Relaxed structures from a DFT study of tricarbonyl(1,3-cyclohexadiene)ruthenium adsorbed on bare RuAl(110)

They can include metastable forms and reference structures, such as a clean host or a free molecule. Learned potentials proposed many of the starting structures, and made any amorphous part.

A slab (Al32C9H8O3Ru33), relaxed in r2SCAN+rVV10 with the first 32 atoms held:
85
Lattice="11.9071 0 0 -5.9535 8.4196 0 0 0 27" pbc="T T F"
Al 1.488 0 5
Al 4.465 0 5
Al 7.442 0 5
Al 10.419 0 5
Ru 0 2.105 5
Ru 2.977 2.105 5
Ru 5.954 2.105 5
Ru 8.93 2.105 5
Al -1.488 4.21 5
Al 1.488 4.21 5
Al 4.465 4.21 5
Al 7.442 4.21 5
Ru -2.977 6.315 5
Ru 0 6.315 5
Ru 2.977 6.315 5
Ru 5.954 6.315 5
Ru 0 0 7.105
Ru 2.977 0 7.105
Ru 5.954 0 7.105
Ru 8.93 0 7.105
Al -1.488 2.105 7.105
Al 1.488 2.105 7.105
Al 4.465 2.105 7.105
Al 7.442 2.105 7.105
Ru -2.977 4.21 7.105
Ru 0 4.21 7.105
Ru 2.977 4.21 7.105
Ru 5.954 4.21 7.105
Al -4.465 6.315 7.105
Al -1.488 6.315 7.105
Al 1.488 6.315 7.105
Al 4.465 6.315 7.105
Al 1.485 0.003 9.209
Al 4.474 0.005 9.221
Ru -0.008 2.095 9.19
Ru 2.975 2.102 9.181
Ru 5.953 2.11 9.18
Ru 8.936 2.099 9.216
Al -1.467 4.226 9.169
Al 1.486 4.208 9.193
Al 4.459 4.208 9.194
Al 7.445 4.224 9.214
Ru -2.969 6.315 9.191
Ru 0 6.332 9.199
Ru 2.973 6.327 9.192
Ru 5.95 6.315 9.193
Al 1.48 8.413 9.2
Al 4.466 8.412 9.21
Al 7.403 2.096 11.179
Al 4.436 6.262 11.237
Al -4.451 6.364 11.239
Ru 2.977 0.017 11.279
Al 1.466 2.102 11.271
Al 4.478 2.09 11.263
Al -1.44 2.198 11.265
Ru 2.976 4.171 11.279
Ru -0.012 4.255 11.278
Al -1.509 6.327 11.295
Al 1.52 6.265 11.25
Ru 5.961 4.225 11.36
Ru 8.893 4.223 11.399
Ru 0.061 8.405 11.401
Ru 5.898 8.405 11.371
Ru 2.98 8.386 11.493
C 7.624 3.718 12.801
C 10.345 0.541 12.871
C 7.434 0.656 12.906
Ru 8.907 1.992 13.38
O 6.675 4.146 13.47
O 5.313 8.403 13.479
O 6.559 0.085 13.564
H -0.812 3.839 14.315
C -1.432 3.067 14.764
H 8.77 4.418 14.911
H 0.098 1.588 14.958
C 9.144 3.413 15.059
C 8.856 1.062 15.402
C 8.253 2.349 15.398
H 8.192 0.208 15.477
C -0.718 2.005 15.549
H 7.193 2.525 15.53
H 4.681 8.336 15.746
C 10.231 0.894 16.002
H -0.252 2.493 16.413
H 10.111 0.909 17.092

A slab (Al32C9H8O3Ru33), relaxed in r2SCAN+rVV10 with the first 32 atoms held:
85
Lattice="11.9071 0 0 -5.9535 8.4196 0 0 0 27" pbc="T T F"
Al 1.488 0 5
Al 4.465 0 5
Al 7.442 0 5
Al 10.419 0 5
Ru 0 2.105 5
Ru 2.977 2.105 5
Ru 5.954 2.105 5
Ru 8.93 2.105 5
Al -1.488 4.21 5
Al 1.488 4.21 5
Al 4.465 4.21 5
Al 7.442 4.21 5
Ru -2.977 6.315 5
Ru 0 6.315 5
Ru 2.977 6.315 5
Ru 5.954 6.315 5
Ru 0 0 7.105
Ru 2.977 0 7.105
Ru 5.954 0 7.105
Ru 8.93 0 7.105
Al -1.488 2.105 7.105
Al 1.488 2.105 7.105
Al 4.465 2.105 7.105
Al 7.442 2.105 7.105
Ru -2.977 4.21 7.105
Ru 0 4.21 7.105
Ru 2.977 4.21 7.105
Ru 5.954 4.21 7.105
Al -4.465 6.315 7.105
Al -1.488 6.315 7.105
Al 1.488 6.315 7.105
Al 4.465 6.315 7.105
Al 1.514 0.005 9.172
Al 4.453 0 9.206
Al 7.466 0.001 9.231
Ru 0.002 2.083 9.199
Ru 2.974 2.109 9.193
Ru 5.957 2.098 9.187
Ru 8.932 2.11 9.191
Al -1.487 4.211 9.201
Al 1.472 4.21 9.181
Al 4.466 4.209 9.182
Al 7.439 4.204 9.182
Ru -2.997 6.318 9.228
Ru -0.001 6.326 9.19
Ru 2.968 6.31 9.18
Ru 5.971 6.323 9.204
Al 4.435 8.417 9.217
Al 4.486 6.267 11.201
Al 7.46 2.023 11.283
Al -1.479 2.148 11.259
Al 1.504 2.128 11.269
Al 4.443 2.141 11.253
Ru 5.965 4.149 11.268
Ru 0.021 4.237 11.285
Ru 8.878 4.171 11.292
Ru 2.946 4.252 11.263
Al -1.505 6.296 11.268
Al 1.488 6.367 11.296
Ru -0.015 8.416 11.274
Ru -0.014 0.027 11.36
Al -4.458 6.349 11.387
Ru 3.034 8.405 11.398
Ru 3.029 0.041 11.507
C 5.152 8.162 13.111
C 3.833 0.149 13.185
H 8.438 4.836 13.177
H 5.871 4.239 13.254
O 4.064 8.231 13.635
C 7.662 5.467 13.693
Ru -4.793 7.744 13.712
C 6.447 4.658 14.121
O 4.455 0.259 14.168
C 1.248 1.058 14.354
H 4.561 5.71 14.385
H 6.776 3.769 14.671
C -3.59 6.237 14.734
O 1.329 2.131 14.773
H -2.513 6.329 14.778
C 5.473 5.502 14.951
C 6.089 6.807 15.395
C -4.421 6.889 15.669
H 5.155 4.938 15.836
H 5.428 7.457 15.959
H -3.999 7.523 16.44

A slab (Al32C9H8O3Ru33), relaxed in rev-vdW-DF2 with the first 32 atoms held:
85
Lattice="11.9714 0 0 -5.9857 8.465 0 0 0 27.1458" pbc="T T F"
Al 1.496 0 5.027
Al 4.489 0 5.027
Al 7.482 0 5.027
Al 10.475 0 5.027
Ru 0 2.116 5.027
Ru 2.993 2.116 5.027
Ru 5.986 2.116 5.027
Ru 8.978 2.116 5.027
Al -1.496 4.233 5.027
Al 1.496 4.233 5.027
Al 4.489 4.233 5.027
Al 7.482 4.233 5.027
Ru -2.993 6.349 5.027
Ru 0 6.349 5.027
Ru 2.993 6.349 5.027
Ru 5.986 6.349 5.027
Ru 0 0 7.143
Ru 2.993 0 7.143
Ru 5.986 0 7.143
Ru 8.978 0 7.143
Al -1.496 2.116 7.143
Al 1.496 2.116 7.143
Al 4.489 2.116 7.143
Al 7.482 2.116 7.143
Ru -2.993 4.233 7.143
Ru 0 4.233 7.143
Ru 2.993 4.233 7.143
Ru 5.986 4.233 7.143
Al -4.489 6.349 7.143
Al -1.496 6.349 7.143
Al 1.496 6.349 7.143
Al 4.489 6.349 7.143
Ru -0.008 2.106 9.238
Ru 2.992 2.112 9.23
Ru 5.982 2.121 9.225
Al -1.479 4.248 9.215
Al 1.496 4.23 9.232
Al 4.487 4.231 9.239
Ru -2.985 6.348 9.241
Ru 5.982 6.349 9.242
Ru 0.001 6.366 9.248
Ru 2.989 6.364 9.242
Al 1.488 8.459 9.245
Al 1.489 0.002 9.254
Al 4.501 0.003 9.264
Ru 8.985 2.109 9.262
Al 7.487 4.247 9.26
Al 4.489 8.458 9.256
Al 7.438 2.105 11.234
Ru 2.994 0.019 11.32
Al 4.505 2.1 11.347
Al -1.445 2.222 11.335
Ru 2.99 4.187 11.32
Ru -0.007 4.279 11.316
Al 1.531 6.294 11.333
Al 4.459 6.29 11.319
Al -4.477 6.403 11.319
Al 1.471 2.111 11.354
Ru 5.997 4.247 11.405
Ru 8.939 4.247 11.449
Al -1.518 6.357 11.38
Ru 0.06 8.446 11.444
Ru 5.924 8.451 11.417
Ru 2.993 8.423 11.548
C 10.396 0.541 12.923
C 7.66 3.719 12.858
C 7.476 0.635 12.953
Ru 8.944 1.999 13.438
O 6.708 4.165 13.528
O 5.338 8.45 13.542
O 6.6 0.062 13.624
H -0.838 3.835 14.383
C -1.466 3.061 14.837
H 8.796 4.427 14.989
H 0.084 1.59 15.06
C 9.169 3.413 15.129
H 8.213 0.19 15.535
C 8.882 1.053 15.469
C 8.274 2.343 15.464
C -0.755 2.002 15.638
H 7.206 2.517 15.597
H 4.68 8.363 15.801
C 10.257 0.879 16.073
H -0.307 2.498 16.519
H 10.134 0.874 17.171

A slab (Al32C9H8O3Ru33), relaxed in vdW-DF2 with the first 32 atoms held:
85
Lattice="12.2309 0 0 -6.1155 8.6486 0 0 0 27.7344" pbc="T T F"
Al 1.528 0 5.136
Al 4.586 0 5.136
Al 7.644 0 5.136
Al 10.702 0 5.136
Ru 0 2.162 5.136
Ru 3.058 2.162 5.136
Ru 6.116 2.162 5.136
Ru 9.173 2.162 5.136
Al -1.529 4.324 5.136
Al 1.529 4.324 5.136
Al 4.586 4.324 5.136
Al 7.644 4.324 5.136
Ru -3.058 6.487 5.136
Ru 0 6.487 5.136
Ru 3.058 6.487 5.136
Ru 6.116 6.487 5.136
Ru 0 0 7.298
Ru 3.058 0 7.298
Ru 6.116 0 7.298
Ru 9.173 0 7.298
Al -1.528 2.162 7.298
Al 1.529 2.162 7.298
Al 4.586 2.162 7.298
Al 7.644 2.162 7.298
Ru -3.058 4.324 7.298
Ru 0 4.324 7.298
Ru 3.058 4.324 7.298
Ru 6.116 4.324 7.298
Al -4.586 6.487 7.298
Al -1.528 6.487 7.298
Al 1.529 6.487 7.298
Al 4.586 6.487 7.298
Al 1.53 0.018 9.442
Ru -0.013 2.146 9.438
Ru 3.062 2.157 9.419
Ru 6.138 2.166 9.447
Al -1.53 4.339 9.43
Al 1.521 4.318 9.433
Al 4.571 4.324 9.398
Ru -3.045 6.496 9.432
Ru -0.003 6.508 9.438
Ru 3.05 6.503 9.419
Ru 6.115 6.494 9.416
Al 4.613 0.012 9.461
Ru 9.169 2.153 9.483
Al 7.662 4.343 9.483
Al 1.533 8.64 9.459
Al 4.578 8.644 9.476
Al 4.557 6.428 11.518
Al -4.58 6.621 11.487
Ru 12.219 0.009 11.621
Ru 3.082 0.052 11.564
Al 4.623 2.144 11.595
Al 1.504 2.186 11.595
Al 7.64 2.199 11.571
Al -1.519 2.291 11.589
Ru 3.094 4.273 11.556
Ru -0.028 4.376 11.561
Ru 6.1 4.356 11.637
Al 1.576 6.416 11.566
Al -1.542 6.511 11.614
Ru 0.079 8.629 11.673
Ru 9.077 4.392 11.794
Ru 3.118 8.544 11.813
C 7.529 4.786 13.107
C 10.585 0.333 13.39
C 7.64 0.723 13.379
Ru 9.278 1.845 13.802
O 5.46 8.457 13.89
O 6.713 0.15 13.951
O 7.296 5.07 14.25
H -0.462 3.476 14.639
H -2.687 4.535 14.971
C -1.233 2.912 15.154
C 9.73 3.521 15.293
H 0.06 1.289 15.728
C 8.659 2.706 15.782
H 7.651 3.094 15.846
C 8.986 1.341 16.034
H 8.165 0.656 16.218
C -0.751 1.876 16.157
H 4.434 8.556 16.387
C 10.327 0.947 16.635
H -0.325 2.418 17.012
H 10.233 0.989 17.729
